Relaxed crystal structures

Cd2ZnTe2Se (Cc), relaxed in r2SCAN+rVV10:
{"group": "Cc", "cell": {"a": 7.625, "b": 13.271, "c": 7.538, "beta": 108.99}, "sites": [["Zn", "4a", 0, 0.0715, 0], ["Cd", "4a", -0.025, 0.4156, -0.0177], ["Cd", "4a", -0.0029, 0.2354, 0.4824], ["Te", "4a", 0.1341, 0.4143, 0.3755], ["Te", "4a", 0.1122, 0.2368, 0.8749], ["Se", "4a", 0.1066, 0.0703, 0.3493]]}

MgCdZn2S4 (Pc), relaxed in r2SCAN+rVV10:
{"group": "Pn", "cell": {"a": 7.885, "b": 6.785, "c": 6.413, "beta": 89.94}, "sites": [["Mg", "2a", 0.125, 0.8369, 0], ["Cd", "2a", 0.3779, 0.337, 0.0021], ["Zn", "2a", 0.6274, 0.8306, 0.0016], ["Zn", "2a", 0.8759, 0.3276, 0.0023], ["S", "2a", 0.6134, 0.8286, 0.3649], ["S", "2a", 0.8836, 0.3138, 0.3656], ["S", "2a", 0.1404, 0.8448, 0.3806], ["S", "2a", 0.3693, 0.3429, 0.3977]]}
